Relaxed structures: monolayer Bi2Se3 on NbS2

The learned potential PET-MAD placed the sheet on the contact. DFT then relaxed the sheet and the contact's outer planes.

The sheet on a slab of the contact (Bi18Nb26S52Se27), relaxed in r2SCAN+rVV10:
123
Lattice="12.3884 0 0 -6.1942 10.7287 0 0 0 33.2657" pbc="T T F"
S 5.241 0.275 7.021
S 8.577 1.1 7.021
S -0.476 1.926 7.021
S 2.859 2.751 7.021
S 6.194 3.576 7.021
S 9.53 4.402 7.021
S 0.477 5.227 7.021
S 3.812 6.052 7.021
S 7.147 6.877 7.021
S -1.906 7.703 7.021
S 1.429 8.528 7.021
S 4.765 9.353 7.021
S -4.288 10.178 7.021
Nb 10.482 0.55 8.552
Nb 1.429 1.375 8.552
Nb 4.765 2.201 8.552
Nb 8.1 3.026 8.552
Nb -0.953 3.851 8.552
Nb 2.382 4.677 8.552
Nb 5.718 5.502 8.552
Nb -3.335 6.327 8.552
Nb 0 7.152 8.552
Nb 3.335 7.978 8.552
Nb 6.671 8.803 8.552
Nb -2.382 9.628 8.552
Nb 0.953 10.454 8.552
S 5.241 0.275 10.069
S 8.577 1.1 10.069
S -0.476 1.926 10.069
S 2.859 2.751 10.069
S 6.194 3.576 10.069
S 9.53 4.402 10.069
S 0.477 5.227 10.069
S 3.812 6.052 10.069
S 7.147 6.877 10.069
S -1.906 7.703 10.069
S 1.429 8.528 10.069
S 4.765 9.353 10.069
S -4.288 10.178 10.069
S 0.009 0.015 12.982
S 3.341 0.833 13.009
S 6.65 1.647 13.001
S 9.982 2.495 12.977
S 0.942 3.325 12.999
S 4.277 4.136 13.017
S 7.603 4.973 13.008
S -1.454 5.8 13.006
S 1.887 6.601 13.012
S 5.242 7.433 13.005
S -3.808 8.269 13.01
S -0.491 9.072 13.011
S 2.846 9.892 12.984
Nb 10.472 0.556 14.482
Nb 1.437 1.404 14.513
Nb 4.751 2.224 14.54
Nb 8.063 3.04 14.512
Nb -0.969 3.871 14.508
Nb 2.385 4.686 14.542
Nb 5.694 5.503 14.543
Nb -3.361 6.338 14.531
Nb -0.008 7.152 14.535
Nb 3.332 7.961 14.521
Nb 6.668 8.809 14.516
Nb -2.388 9.644 14.535
Nb 0.938 10.453 14.515
S -0.012 0.033 16.008
S 6.668 1.633 16.047
S 9.98 2.47 16.002
S 0.914 3.319 16.043
S 2.872 9.907 16.013
S 3.318 0.842 16.064
S 4.275 4.134 16.087
S 7.61 4.947 16.062
S -1.459 5.778 16.057
S 1.899 6.615 16.069
S 5.249 7.454 16.056
S -3.821 8.275 16.064
S -0.477 9.079 16.065
Se 2.113 2.881 19.276
Se 6.225 2.911 19.274
Se 10.371 2.901 19.3
Se 0.037 6.469 19.268
Se 4.148 6.46 19.27
Se 8.293 6.469 19.268
Se -2.036 10.042 19.267
Se 6.219 10.023 19.294
Se 2.076 10.054 19.292
Bi 2.104 0.5 20.835
Bi 6.216 0.513 20.834
Bi 0.043 4.088 20.839
Bi 4.162 4.085 20.83
Bi 8.29 4.095 20.837
Bi 6.223 7.65 20.835
Bi -2.032 7.661 20.822
Bi 2.088 7.655 20.832
Bi 10.353 0.506 20.857
Se 0.031 1.701 22.776
Se 4.149 1.7 22.786
Se 8.286 1.699 22.776
Se -2.025 5.277 22.776
Se 2.101 5.285 22.788
Se 6.23 5.268 22.789
Se -4.098 8.843 22.776
Se 0.028 8.859 22.776
Se 4.164 8.851 22.779
Bi 2.097 2.893 24.725
Bi 6.226 2.892 24.725
Bi 10.357 2.893 24.72
Bi 0.033 6.47 24.721
Bi 4.163 6.468 24.726
Bi 8.293 6.468 24.722
Bi -2.033 10.044 24.721
Bi 2.095 10.045 24.72
Bi 6.228 10.043 24.72
Se 2.095 0.51 26.279
Se 6.226 0.502 26.279
Se 10.357 0.508 26.275
Se 0.027 4.087 26.279
Se 4.16 4.084 26.283
Se 8.29 4.08 26.279
Se -2.033 7.66 26.28
Se 2.099 7.662 26.28
Se 6.232 7.662 26.28

The sheet on a slab of the contact (Bi24Nb38S76Se36), relaxed in r2SCAN+rVV10:
174
Lattice="0 14.3049 0 -12.3884 -7.1525 0 0 0 33.5467" pbc="T T F"
S -9.346 -4.894 7.108
S -11.302 -2.259 7.108
S -8.042 -1.882 7.108
S -4.782 -1.506 7.108
S -9.998 0.753 7.108
S -6.738 1.129 7.108
S -3.477 1.506 7.108
S -0.217 1.882 7.108
S -11.954 3.388 7.108
S -8.694 3.764 7.108
S -5.434 4.141 7.108
S -2.173 4.517 7.108
S -10.65 6.4 7.108
S -7.39 6.776 7.108
S -4.13 7.152 7.108
S -0.869 7.529 7.108
S -6.085 9.788 7.108
S -2.825 10.164 7.108
S -1.521 13.176 7.108
Nb -10.867 -6.023 8.687
Nb -9.563 -3.012 8.687
Nb -6.303 -2.635 8.687
Nb -11.519 -0.376 8.687
Nb -8.259 0 8.687
Nb -4.999 0.376 8.687
Nb -1.739 0.753 8.687
Nb -10.215 2.635 8.687
Nb -6.955 3.012 8.687
Nb -3.695 3.388 8.687
Nb -0.435 3.764 8.687
Nb -12.171 5.27 8.687
Nb -8.911 5.647 8.687
Nb -5.651 6.023 8.687
Nb -2.391 6.4 8.687
Nb -7.607 8.658 8.687
Nb -4.347 9.035 8.687
Nb -1.087 9.411 8.687
Nb -3.043 12.046 8.687
S -9.346 -4.894 10.253
S -11.302 -2.259 10.253
S -8.042 -1.882 10.253
S -4.782 -1.506 10.253
S -9.998 0.753 10.253
S -6.738 1.129 10.253
S -3.477 1.506 10.253
S -0.217 1.882 10.253
S -11.954 3.388 10.253
S -8.694 3.764 10.253
S -5.434 4.141 10.253
S -2.173 4.517 10.253
S -10.65 6.4 10.253
S -7.39 6.776 10.253
S -4.13 7.152 10.253
S -0.869 7.529 10.253
S -6.085 9.788 10.253
S -2.825 10.164 10.253
S -1.521 13.176 10.253
S -11.093 -4.112 13.148
S -3.264 -0.394 13.128
S -1.963 2.66 13.113
S -10.393 4.503 13.101
S -12.385 7.15 13.103
S -4.582 10.888 13.13
S -1.306 11.275 13.129
S -7.826 -3.753 13.194
S -9.775 -1.127 13.229
S -6.534 -0.776 13.196
S -11.704 1.492 13.186
S -8.464 1.86 13.184
S -5.221 2.263 13.203
S -7.141 4.887 13.181
S -3.919 5.283 13.214
S -0.647 5.652 13.167
S -9.1 7.521 13.164
S -5.862 7.891 13.21
S -2.625 8.258 13.202
Nb -12.12 5.242 14.648
Nb -10.855 -6.006 14.681
Nb -4.987 0.352 14.733
Nb -1.747 0.792 14.658
Nb -10.189 2.681 14.739
Nb -3.652 3.381 14.75
Nb -0.469 3.763 14.732
Nb -8.904 5.611 14.724
Nb -1.077 9.39 14.724
Nb -3.081 12.003 14.689
Nb -9.584 -3.052 14.765
Nb -6.253 -2.67 14.762
Nb -11.559 -0.386 14.773
Nb -8.235 0.01 14.781
Nb -6.987 3.013 14.765
Nb -5.664 6.016 14.785
Nb -2.345 6.368 14.775
Nb -7.602 8.682 14.76
Nb -4.358 9.069 14.766
S -3.213 -0.397 16.244
S -1.282 11.318 16.228
S -0.01 14.285 16.195
S -11.113 -4.169 16.303
S -7.825 -3.753 16.343
S -9.779 -1.138 16.334
S -6.5 -0.769 16.334
S -11.714 1.524 16.311
S -5.209 2.241 16.304
S -1.944 2.591 16.309
S -10.45 4.543 16.3
S -7.187 4.894 16.349
S -3.912 5.256 16.343
S -9.154 7.521 16.276
S -5.868 7.91 16.347
S -2.595 8.285 16.319
S -8.488 1.881 16.353
S -0.64 5.616 16.366
S -4.529 10.927 16.354
Se -10.058 -3.483 19.495
Se -12.133 0.081 19.49
Se -8.01 0.078 19.49
Se -3.893 0.095 19.5
Se -10.061 3.633 19.503
Se -5.936 3.658 19.484
Se -1.803 3.683 19.497
Se -12.125 7.238 19.509
Se -7.992 7.223 19.488
Se -3.884 7.235 19.478
Se -5.959 10.811 19.492
Se -1.831 10.801 19.499
Bi -5.945 1.277 21.047
Bi -7.995 4.845 21.048
Bi -3.878 4.858 21.043
Bi -5.942 8.421 21.043
Bi -1.819 8.422 21.045
Bi -12.132 -2.292 21.052
Bi -8.008 -2.3 21.05
Bi -10.068 1.266 21.053
Bi -1.813 1.283 21.057
Bi -12.135 4.844 21.059
Bi -10.062 8.428 21.053
Bi -3.888 12.001 21.053
Se -12.131 -4.69 22.989
Se -10.07 -1.113 23.015
Se -5.94 -1.104 23.005
Se -12.142 2.465 22.993
Se -8.01 2.466 23.006
Se -3.875 2.469 22.99
Se -10.073 6.039 22.984
Se -5.942 6.042 22.993
Se -1.812 6.041 22.996
Se -8.003 9.617 23.001
Se -3.877 9.622 22.991
Se -1.812 13.198 22.979
Bi -10.068 -3.494 24.94
Bi -12.135 0.08 24.939
Bi -8.007 0.082 24.941
Bi -3.878 0.085 24.937
Bi -10.073 3.655 24.937
Bi -5.943 3.658 24.937
Bi -1.81 3.659 24.936
Bi -12.135 7.234 24.936
Bi -8.006 7.234 24.937
Bi -3.876 7.235 24.936
Bi -5.942 10.813 24.937
Bi -1.814 10.811 24.936
Se -12.136 -2.302 26.495
Se -8.006 -2.305 26.498
Se -10.074 1.277 26.497
Se -5.935 1.276 26.496
Se -1.807 1.275 26.492
Se -8.006 4.847 26.493
Se -12.14 4.851 26.493
Se -3.873 4.852 26.492
Se -10.072 8.419 26.494
Se -5.944 8.424 26.492
Se -1.817 8.432 26.493
Se -3.877 12.006 26.494
